Relaxed structures from a DFT study of CO2 adsorbed on Ru(0001) precovered with 9.8 O per nm²

They can include metastable forms and reference structures, such as a clean host or a free molecule. Learned potentials proposed many of the starting structures, and made any amorphous part.

A slab (CO12Ru64), relaxed in rev-vdW-DF2 with the first 32 atoms held:
77
Lattice="10.8425 0 0 -5.4212 9.3898 0 0 0 25" pbc="T T F"
Ru 0 1.565 6
Ru 2.711 1.565 6
Ru 5.421 1.565 6
Ru 8.132 1.565 6
Ru -1.355 3.912 6
Ru 1.355 3.912 6
Ru 4.066 3.912 6
Ru 6.777 3.912 6
Ru -2.711 6.26 6
Ru 0 6.26 6
Ru 2.711 6.26 6
Ru 5.421 6.26 6
Ru -4.066 8.607 6
Ru -1.355 8.607 6
Ru 1.355 8.607 6
Ru 4.066 8.607 6
Ru 1.355 0.783 8.138
Ru 4.066 0.783 8.138
Ru 6.777 0.783 8.138
Ru 9.487 0.783 8.138
Ru 0 3.13 8.138
Ru 2.711 3.13 8.138
Ru 5.421 3.13 8.138
Ru 8.132 3.13 8.138
Ru -1.355 5.477 8.138
Ru 1.355 5.477 8.138
Ru 4.066 5.477 8.138
Ru 6.777 5.477 8.138
Ru -2.711 7.825 8.138
Ru 0 7.825 8.138
Ru 2.711 7.825 8.138
Ru 5.421 7.825 8.138
Ru 2.71 1.569 10.242
Ru 8.126 1.566 10.242
Ru -2.717 6.258 10.244
Ru 2.714 6.255 10.243
Ru 5.419 6.254 10.241
Ru -1.359 8.611 10.234
Ru 1.35 8.616 10.235
Ru -0.002 1.568 10.269
Ru 5.42 1.561 10.303
Ru -1.357 3.906 10.261
Ru 1.352 3.908 10.26
Ru 4.057 3.926 10.307
Ru 6.779 3.925 10.306
Ru -0.004 6.261 10.334
Ru -4.056 8.611 10.308
Ru 4.051 8.617 10.313
Ru 1.341 0.736 12.444
Ru 9.503 0.738 12.447
Ru 4.064 0.801 12.393
Ru 6.774 0.804 12.396
Ru 2.744 3.143 12.421
Ru 5.42 3.134 12.37
Ru 8.095 3.142 12.42
Ru -1.35 5.472 12.422
Ru 1.349 5.473 12.418
Ru 4.08 5.474 12.405
Ru 6.762 5.478 12.403
Ru -2.695 7.837 12.395
Ru -0.002 7.835 12.41
Ru 2.691 7.839 12.393
Ru 5.421 7.876 12.382
Ru 0 3.152 12.507
O -2.722 6.268 13.639
O 2.723 6.27 13.636
O 5.422 6.329 13.63
O 0.002 1.473 13.694
O 2.765 1.58 13.663
O 8.081 1.579 13.662
O -1.418 3.95 13.691
O 1.417 3.952 13.69
O -1.352 8.627 13.656
O 1.35 8.629 13.655
O 5.422 3.133 14.745
C 5.415 2.192 15.462
O 5.409 1.29 16.188

A slab (CO12Ru64), relaxed in rev-vdW-DF2 with the first 32 atoms held:
77
Lattice="10.8425 0 0 -5.4212 9.3898 0 0 0 25" pbc="T T F"
Ru 0 1.565 6
Ru 2.711 1.565 6
Ru 5.421 1.565 6
Ru 8.132 1.565 6
Ru -1.355 3.912 6
Ru 1.355 3.912 6
Ru 4.066 3.912 6
Ru 6.777 3.912 6
Ru -2.711 6.26 6
Ru 0 6.26 6
Ru 2.711 6.26 6
Ru 5.421 6.26 6
Ru -4.066 8.607 6
Ru -1.355 8.607 6
Ru 1.355 8.607 6
Ru 4.066 8.607 6
Ru 1.355 0.783 8.138
Ru 4.066 0.783 8.138
Ru 6.777 0.783 8.138
Ru 9.487 0.783 8.138
Ru 0 3.13 8.138
Ru 2.711 3.13 8.138
Ru 5.421 3.13 8.138
Ru 8.132 3.13 8.138
Ru -1.355 5.477 8.138
Ru 1.355 5.477 8.138
Ru 4.066 5.477 8.138
Ru 6.777 5.477 8.138
Ru -2.711 7.825 8.138
Ru 0 7.825 8.138
Ru 2.711 7.825 8.138
Ru 5.421 7.825 8.138
Ru 2.733 1.572 10.247
Ru -0.004 1.557 10.277
Ru 5.419 1.551 10.258
Ru 8.122 1.574 10.255
Ru -1.384 3.919 10.306
Ru 1.367 3.924 10.266
Ru 4.047 3.919 10.349
Ru 6.788 3.921 10.274
Ru -2.728 6.25 10.264
Ru 0.014 6.249 10.258
Ru 2.709 6.24 10.266
Ru 5.425 6.231 10.251
Ru -4.073 8.612 10.26
Ru -1.361 8.634 10.283
Ru 1.352 8.631 10.274
Ru 4.065 8.619 10.271
Ru 2.682 7.83 12.345
Ru -0.004 7.881 12.35
Ru 1.287 0.709 12.414
Ru 4.071 0.726 12.415
Ru 6.781 0.714 12.428
Ru 9.578 0.738 12.42
Ru 2.695 3.128 12.441
Ru -0.023 3.158 12.359
Ru -1.371 5.484 12.411
Ru 4.064 5.486 12.438
Ru -2.694 7.848 12.35
Ru 5.419 7.926 12.42
Ru 5.411 3.139 12.451
Ru 8.189 3.127 12.452
Ru 1.375 5.462 12.476
Ru 6.78 5.47 12.475
O 2.685 1.499 13.619
O 8.206 1.492 13.635
O 5.402 6.325 13.632
O -2.681 6.364 13.64
O -0.021 6.36 13.604
O 5.41 1.512 13.658
O 1.266 3.833 13.68
O 6.801 3.879 13.684
O 2.735 6.36 13.657
O 0.008 0 13.819
O 1.414 8.859 15.641
C 6.878 0.52 16.158
O 6.919 1.563 16.68

A slab (CO12Ru64), relaxed in rev-vdW-DF2 with the first 32 atoms held:
77
Lattice="10.8425 0 0 -5.4212 9.3898 0 0 0 25" pbc="T T F"
Ru 0 1.565 6
Ru 2.711 1.565 6
Ru 5.421 1.565 6
Ru 8.132 1.565 6
Ru -1.355 3.912 6
Ru 1.355 3.912 6
Ru 4.066 3.912 6
Ru 6.777 3.912 6
Ru -2.711 6.26 6
Ru 0 6.26 6
Ru 2.711 6.26 6
Ru 5.421 6.26 6
Ru -4.066 8.607 6
Ru -1.355 8.607 6
Ru 1.355 8.607 6
Ru 4.066 8.607 6
Ru 1.355 0.783 8.138
Ru 4.066 0.783 8.138
Ru 6.777 0.783 8.138
Ru 9.487 0.783 8.138
Ru 0 3.13 8.138
Ru 2.711 3.13 8.138
Ru 5.421 3.13 8.138
Ru 8.132 3.13 8.138
Ru -1.355 5.477 8.138
Ru 1.355 5.477 8.138
Ru 4.066 5.477 8.138
Ru 6.777 5.477 8.138
Ru -2.711 7.825 8.138
Ru 0 7.825 8.138
Ru 2.711 7.825 8.138
Ru 5.421 7.825 8.138
Ru 2.733 1.572 10.247
Ru -0.004 1.557 10.278
Ru 5.42 1.551 10.26
Ru 8.121 1.573 10.255
Ru -1.383 3.919 10.305
Ru 1.367 3.924 10.267
Ru 4.047 3.919 10.349
Ru 6.788 3.921 10.274
Ru -2.729 6.25 10.263
Ru 0.014 6.249 10.256
Ru 2.709 6.239 10.265
Ru 5.425 6.231 10.25
Ru -4.073 8.612 10.26
Ru -1.36 8.635 10.283
Ru 1.352 8.633 10.275
Ru 4.066 8.62 10.272
Ru -2.694 7.846 12.349
Ru 2.683 7.829 12.343
Ru -0.004 7.881 12.348
Ru 1.287 0.709 12.414
Ru 4.07 0.726 12.416
Ru 6.782 0.712 12.44
Ru 9.577 0.738 12.422
Ru 2.695 3.128 12.44
Ru 5.411 3.139 12.45
Ru 8.188 3.125 12.446
Ru -0.023 3.157 12.36
Ru -1.37 5.486 12.408
Ru 4.063 5.488 12.438
Ru 5.419 7.926 12.419
Ru 1.376 5.464 12.477
Ru 6.782 5.47 12.474
O 2.685 1.5 13.62
O 8.208 1.495 13.634
O 5.404 6.324 13.63
O -2.679 6.362 13.643
O -0.021 6.362 13.605
O 5.408 1.514 13.657
O 1.268 3.833 13.677
O 6.802 3.879 13.685
O 2.734 6.363 13.66
O -5.412 9.388 13.819
O -1.496 4.009 15.614
C -2.397 4.543 16.139
O 7.551 5.077 16.666

A slab (CO12Ru64), relaxed in rev-vdW-DF2 with the first 32 atoms held:
77
Lattice="10.8425 0 0 -5.4212 9.3898 0 0 0 25" pbc="T T F"
Ru 0 1.565 6
Ru 2.711 1.565 6
Ru 5.421 1.565 6
Ru 8.132 1.565 6
Ru -1.355 3.912 6
Ru 1.355 3.912 6
Ru 4.066 3.912 6
Ru 6.777 3.912 6
Ru -2.711 6.26 6
Ru 0 6.26 6
Ru 2.711 6.26 6
Ru 5.421 6.26 6
Ru -4.066 8.607 6
Ru -1.355 8.607 6
Ru 1.355 8.607 6
Ru 4.066 8.607 6
Ru 1.355 0.783 8.138
Ru 4.066 0.783 8.138
Ru 6.777 0.783 8.138
Ru 9.487 0.783 8.138
Ru 0 3.13 8.138
Ru 2.711 3.13 8.138
Ru 5.421 3.13 8.138
Ru 8.132 3.13 8.138
Ru -1.355 5.477 8.138
Ru 1.355 5.477 8.138
Ru 4.066 5.477 8.138
Ru 6.777 5.477 8.138
Ru -2.711 7.825 8.138
Ru 0 7.825 8.138
Ru 2.711 7.825 8.138
Ru 5.421 7.825 8.138
Ru 1.357 3.908 10.242
Ru 4.065 3.907 10.239
Ru 6.771 3.91 10.244
Ru -2.714 6.264 10.236
Ru -0.005 6.27 10.236
Ru -4.066 8.61 10.242
Ru 1.348 8.608 10.244
Ru -0.004 1.562 10.259
Ru 2.702 1.578 10.306
Ru 5.424 1.578 10.307
Ru 8.13 1.558 10.261
Ru -1.359 3.913 10.334
Ru 2.695 6.269 10.312
Ru 5.432 6.263 10.308
Ru -1.356 8.603 10.304
Ru 4.064 8.61 10.269
Ru 1.385 0.795 12.416
Ru 4.065 0.786 12.37
Ru 6.741 0.795 12.422
Ru -0.006 3.126 12.418
Ru 2.725 3.128 12.401
Ru 5.406 3.13 12.402
Ru 8.137 3.124 12.423
Ru -1.357 5.486 12.41
Ru 1.337 5.489 12.394
Ru 4.066 5.523 12.381
Ru 6.791 5.489 12.395
Ru -2.71 7.846 12.397
Ru -0.005 7.848 12.401
Ru 2.73 7.779 12.444
Ru 5.407 7.778 12.444
Ru 9.488 0.804 12.507
O 1.369 3.921 13.638
O 6.764 3.92 13.64
O 4.065 3.973 13.638
O 0.062 1.604 13.691
O 8.07 1.603 13.691
O -2.707 6.279 13.654
O -0.005 6.28 13.653
O 4.07 8.514 13.695
O -4.013 8.626 13.663
O 1.313 8.618 13.654
O 4.068 0.783 14.747
C 3.243 1.213 15.476
O 2.452 1.629 16.214

A slab (CO12Ru64), relaxed in rev-vdW-DF2 with the first 32 atoms held:
77
Lattice="10.8425 0 0 -5.4212 9.3898 0 0 0 25" pbc="T T F"
Ru 0 1.565 6
Ru 2.711 1.565 6
Ru 5.421 1.565 6
Ru 8.132 1.565 6
Ru -1.355 3.912 6
Ru 1.355 3.912 6
Ru 4.066 3.912 6
Ru 6.777 3.912 6
Ru -2.711 6.26 6
Ru 0 6.26 6
Ru 2.711 6.26 6
Ru 5.421 6.26 6
Ru -4.066 8.607 6
Ru -1.355 8.607 6
Ru 1.355 8.607 6
Ru 4.066 8.607 6
Ru 1.355 0.783 8.138
Ru 4.066 0.783 8.138
Ru 6.777 0.783 8.138
Ru 9.487 0.783 8.138
Ru 0 3.13 8.138
Ru 2.711 3.13 8.138
Ru 5.421 3.13 8.138
Ru 8.132 3.13 8.138
Ru -1.355 5.477 8.138
Ru 1.355 5.477 8.138
Ru 4.066 5.477 8.138
Ru 6.777 5.477 8.138
Ru -2.711 7.825 8.138
Ru 0 7.825 8.138
Ru 2.711 7.825 8.138
Ru 5.421 7.825 8.138
Ru 2.714 1.564 10.249
Ru 8.13 1.579 10.247
Ru -1.381 3.909 10.241
Ru 2.707 6.248 10.247
Ru -1.34 8.618 10.245
Ru -0.013 1.567 10.343
Ru 5.413 1.555 10.273
Ru 1.358 3.921 10.258
Ru 4.046 3.921 10.296
Ru 6.792 3.908 10.272
Ru -2.709 6.263 10.3
Ru 0.005 6.26 10.262
Ru 5.42 6.271 10.265
Ru -4.075 8.61 10.267
Ru 1.345 8.604 10.298
Ru 4.082 8.602 10.264
Ru 5.413 3.132 12.329
Ru 1.336 0.791 12.449
Ru 4.129 0.797 12.417
Ru 6.737 0.77 12.353
Ru 9.485 0.771 12.419
Ru -0.018 3.114 12.434
Ru 2.722 3.128 12.391
Ru 8.107 3.187 12.413
Ru 4.064 5.437 12.421
Ru 6.808 5.436 12.358
Ru -1.416 5.464 12.424
Ru -2.701 7.817 12.434
Ru 2.691 7.814 12.434
Ru 0.014 7.865 12.414
Ru 1.386 5.483 12.473
Ru 5.449 7.838 12.493
O 2.782 1.603 13.644
O 8.017 1.568 13.601
O 5.511 6.114 13.643
O -0.041 6.298 13.63
O -1.401 3.906 13.694
O 1.379 3.858 13.659
O 2.749 6.261 13.695
O -4.028 8.616 13.696
O -1.295 8.635 13.67
O 4.022 8.643 13.678
O 5.433 3.107 14.736
C 4.626 3.588 15.453
O 3.848 4.051 16.177
